Relaxed structures: Pmmn RuB2(001) on I4/mmm K2MgH4(001)

6 cells of RuB2(001) on 5 of K2MgH4(001), with [100] along [1-10]; the film is strained by +1.1% and −1.5% in the plane and +0.2% along its normal. The learned potential PET-MAD placed the film on the substrate, for up to three pairs of terminations. DFT then relaxed up to 6 Å on each side of the interface, with the rest of the substrate held and the rest of the film rigid, and the same atoms of each slab alone.

The interface (72 B, 60 H, 30 K, 15 Mg and 36 Ru atoms), relaxed in r2SCAN+rVV10:
213
Lattice="3.9862 3.9862 0 -11.9585 7.9723 0 0 0 44.8" pbc="T T F"
K -1.996 1.988 7.198
H -3.993 3.982 7.162
H -0.007 3.982 7.162
H 3.979 3.982 7.162
K -5.982 5.974 7.198
K -1.996 5.974 7.198
H -7.979 7.968 7.162
H -3.993 7.968 7.162
K -9.968 9.96 7.198
K -5.982 9.96 7.198
Mg -0.001 0 9.136
Mg -3.987 3.986 9.136
Mg -0.001 3.986 9.136
Mg -7.973 7.973 9.136
Mg -3.987 7.973 9.136
H 0.003 1.993 9.156
H -5.982 3.99 9.152
H -1.995 3.99 9.152
H 1.991 3.99 9.152
H -7.969 5.979 9.156
H -3.983 5.979 9.156
H 0.003 5.979 9.156
H -9.968 7.976 9.152
H -5.982 7.976 9.152
H -7.969 9.966 9.156
K -1.999 1.989 11.072
K 1.987 1.989 11.072
H -3.989 3.985 11.14
H -0.003 3.985 11.14
H 3.983 3.985 11.14
K -5.986 5.975 11.072
K -1.999 5.975 11.072
H -7.975 7.971 11.14
H -3.989 7.971 11.14
K -5.986 9.961 11.072
H -1.993 1.993 13.842
H 1.993 1.993 13.842
H -5.979 5.979 13.842
H -1.993 5.979 13.842
H -5.979 9.965 13.842
K 0 0 13.892
K -3.986 3.986 13.892
K 0 3.986 13.892
K -7.972 7.972 13.892
K -3.986 7.972 13.892
Mg -1.993 1.993 15.841
H 0 1.993 15.841
Mg 1.993 1.993 15.841
H -5.979 3.986 15.841
H -1.993 3.986 15.841
H 1.993 3.986 15.841
H -7.972 5.979 15.841
Mg -5.979 5.979 15.841
H -3.986 5.979 15.841
Mg -1.993 5.979 15.841
H 0 5.979 15.841
H -9.965 7.972 15.841
H -5.979 7.972 15.841
H -7.972 9.965 15.841
Mg -5.979 9.965 15.841
K 0 0 17.79
H -1.993 1.993 17.84
H 1.993 1.993 17.84
K -3.986 3.986 17.79
K 0 3.986 17.79
H -5.979 5.979 17.84
H -1.993 5.979 17.84
K -7.972 7.972 17.79
K -3.986 7.972 17.79
H -5.979 9.965 17.84
H 0.097 3.893 20.54
H -3.983 3.987 20.506
H -4.079 8.069 20.538
K -1.925 1.929 20.609
K -6.043 6.046 20.608
K -1.99 5.981 20.58
H -7.989 7.991 20.715
K -9.93 9.933 20.72
K -6.011 10 20.72
H -7.953 11.942 20.715
H -1.939 3.966 22.444
H 0.025 5.93 22.444
H -4.007 6.032 22.442
H -2.042 7.997 22.443
Mg -3.984 3.989 22.469
Mg -0.01 4.001 22.48
Mg -3.971 7.96 22.478
H 0.011 1.983 22.742
H 2.007 3.98 22.743
H -7.979 5.992 22.741
H -9.963 7.974 22.69
H -5.988 7.982 22.741
Mg -8.049 8.052 22.747
H -7.97 9.966 22.69
Mg -7.892 11.881 22.748
H -3.985 3.989 24.3
K -2.079 2.085 24.351
K -5.889 5.894 24.352
K -1.988 5.981 24.746
K 1.685 2.304 24.84
K -5.664 9.654 24.839
H -0.158 4.146 25.032
H -3.826 7.809 25.033
H -8.355 8.354 25.135
H -7.586 11.57 25.136
Ru -0.313 4.298 26.927
Ru -3.671 7.652 26.927
Ru -8.904 8.9 26.909
Ru -7.039 11.022 26.91
Ru -2.332 2.329 27.035
Ru -5.637 5.632 27.035
B -0.25 2.252 27.648
B 1.731 4.233 27.649
B -7.72 5.711 27.648
B -5.716 7.715 27.648
B 0.995 1.07 27.666
B 2.913 2.986 27.667
B -2.36 4.388 27.669
B -3.577 5.605 27.67
B -0.406 6.344 27.67
B -8.965 6.893 27.666
B -1.624 7.56 27.67
B -6.897 8.962 27.666
B -1.649 1.645 28.836
B -2.993 2.989 28.847
B 0.322 3.661 28.825
B -4.978 4.973 28.847
B -0.974 4.956 28.832
B -6.321 6.317 28.836
B -3.01 6.993 28.832
B -8.311 8.307 28.811
B -4.306 8.288 28.825
B -9.601 9.597 28.827
B -6.341 10.324 28.827
B -7.631 11.614 28.811
Ru 0.348 1.652 29.695
Ru 2.331 3.635 29.695
Ru -2.983 4.984 29.706
Ru -8.318 6.31 29.695
Ru -1.001 6.965 29.706
Ru -6.315 8.314 29.694
Ru -2.324 2.319 30.892
Ru -0.33 4.311 30.898
Ru -5.648 5.643 30.892
Ru -3.655 7.637 30.898
Ru -8.968 8.963 30.896
Ru -6.976 10.957 30.896
B 0.979 1.002 31.748
B -0.314 2.31 31.747
B 2.972 2.995 31.748
B -2.342 4.323 31.748
B 1.679 4.303 31.747
B -3.636 5.632 31.747
B -7.657 5.652 31.748
B -0.349 6.316 31.748
B -8.951 6.961 31.747
B -5.664 7.645 31.748
B -1.643 7.625 31.747
B -6.957 8.954 31.747
B -1.677 1.663 32.866
B -2.97 2.974 32.868
B 0.316 3.656 32.866
B -4.999 4.985 32.866
B -0.977 4.967 32.868
B -6.292 6.296 32.868
B -3.006 6.978 32.866
B -8.321 8.307 32.866
B -4.299 8.289 32.868
B -9.614 9.617 32.868
B -6.328 10.3 32.866
B -7.621 11.611 32.868
Ru 0.333 1.656 33.716
Ru 2.326 3.649 33.716
Ru -2.989 4.978 33.716
Ru -8.304 6.306 33.716
Ru -0.996 6.971 33.716
Ru -6.311 8.3 33.716
Ru -2.323 2.319 34.9
Ru -0.33 4.312 34.9
Ru -5.645 5.641 34.9
Ru -3.652 7.634 34.9
Ru -8.967 8.962 34.9
Ru -6.974 10.955 34.9
B -0.329 2.318 35.777
B -2.324 4.311 35.776
B 1.664 4.311 35.777
B -7.639 5.64 35.776
B -3.651 5.64 35.777
B -0.331 6.304 35.776
B -8.966 6.969 35.777
B -5.646 7.633 35.776
B -1.658 7.633 35.777
B -10.961 8.962 35.776
B -6.973 8.962 35.777
B -8.968 10.955 35.776
B -1.722 1.715 36.943
B -2.925 2.917 36.939
B 0.271 3.708 36.943
B -0.932 4.91 36.939
B -5.044 5.037 36.943
B -6.247 6.239 36.939
B -3.051 7.03 36.943
B -4.254 8.232 36.939
B -8.365 8.359 36.943
B -9.569 9.561 36.939
B -6.372 10.352 36.943
B -7.576 11.554 36.939
Ru 0.336 1.652 37.602
Ru 2.329 3.646 37.602
Ru -2.986 4.974 37.602
Ru -8.301 6.303 37.602
Ru -0.993 6.967 37.602
Ru -6.307 8.296 37.602

The strained slab of Pmmn RuB2(001) alone (72 B and 36 Ru atoms), relaxed in r2SCAN+rVV10:
108
Lattice="3.9862 3.9862 0 -11.9585 7.9723 0 0 0 24" pbc="T T F"
Ru -2.327 2.319 6.676
Ru -0.334 4.312 6.676
Ru -5.649 5.641 6.676
Ru -3.656 7.634 6.676
Ru -8.971 8.962 6.676
Ru -6.978 10.955 6.676
B 0.94 1.044 7.358
B -0.279 2.264 7.357
B 2.933 3.038 7.358
B 1.714 4.257 7.357
B -2.382 4.366 7.358
B -3.601 5.585 7.357
B -7.697 5.695 7.358
B -0.389 6.359 7.358
B -8.916 6.914 7.357
B -1.608 7.579 7.357
B -5.704 7.688 7.358
B -6.923 8.907 7.357
B -1.667 1.659 8.524
B -2.987 2.979 8.524
B 0.326 3.652 8.524
B -4.989 4.98 8.524
B -0.994 4.972 8.524
B -6.309 6.3 8.524
B -2.996 6.973 8.524
B -8.311 8.302 8.524
B -4.316 8.293 8.524
B -9.631 9.622 8.524
B -6.318 10.295 8.524
B -7.638 11.615 8.524
Ru 0.33 1.654 9.389
Ru 2.324 3.647 9.389
Ru -2.991 4.976 9.389
Ru -8.306 6.305 9.389
Ru -0.998 6.969 9.389
Ru -6.313 8.298 9.389
Ru -2.328 2.318 10.583
Ru -0.335 4.311 10.583
Ru -5.65 5.64 10.583
Ru -3.657 7.633 10.583
Ru -8.972 8.962 10.583
Ru -6.979 10.955 10.583
B 0.976 1 11.441
B -0.317 2.308 11.439
B 2.969 2.993 11.441
B -2.345 4.322 11.441
B 1.676 4.301 11.439
B -3.639 5.63 11.439
B -7.66 5.65 11.441
B -0.352 6.315 11.441
B -8.954 6.959 11.439
B -5.667 7.644 11.441
B -1.646 7.623 11.439
B -6.96 8.952 11.439
B -1.68 1.661 12.558
B -2.973 2.972 12.561
B 0.313 3.654 12.558
B -5.002 4.983 12.558
B -0.98 4.965 12.561
B -6.295 6.294 12.561
B -3.009 6.976 12.558
B -8.324 8.305 12.558
B -4.302 8.287 12.561
B -9.617 9.616 12.561
B -6.331 10.298 12.558
B -7.624 11.609 12.561
Ru 0.33 1.654 13.408
Ru 2.323 3.647 13.408
Ru -2.992 4.976 13.408
Ru -8.307 6.305 13.408
Ru -0.999 6.969 13.408
Ru -6.314 8.298 13.408
Ru -2.326 2.317 14.592
Ru -0.333 4.31 14.592
Ru -5.648 5.639 14.592
Ru -3.655 7.632 14.592
Ru -8.97 8.961 14.592
Ru -6.977 10.954 14.592
B -0.332 2.317 15.469
B -2.328 4.309 15.469
B 1.661 4.31 15.469
B -7.642 5.638 15.469
B -3.654 5.638 15.469
B -0.334 6.302 15.469
B -8.969 6.967 15.469
B -5.649 7.631 15.469
B -1.661 7.631 15.469
B -10.964 8.96 15.469
B -6.976 8.96 15.469
B -8.971 10.953 15.469
B -1.725 1.713 16.636
B -2.928 2.916 16.632
B 0.268 3.706 16.636
B -0.935 4.909 16.632
B -5.047 5.035 16.636
B -6.25 6.237 16.632
B -3.054 7.028 16.636
B -4.257 8.23 16.632
B -8.368 8.357 16.636
B -9.572 9.559 16.632
B -6.375 10.35 16.636
B -7.579 11.552 16.632
Ru 0.333 1.651 17.295
Ru 2.326 3.644 17.295
Ru -2.989 4.973 17.295
Ru -8.304 6.301 17.295
Ru -0.996 6.966 17.295
Ru -6.31 8.294 17.295
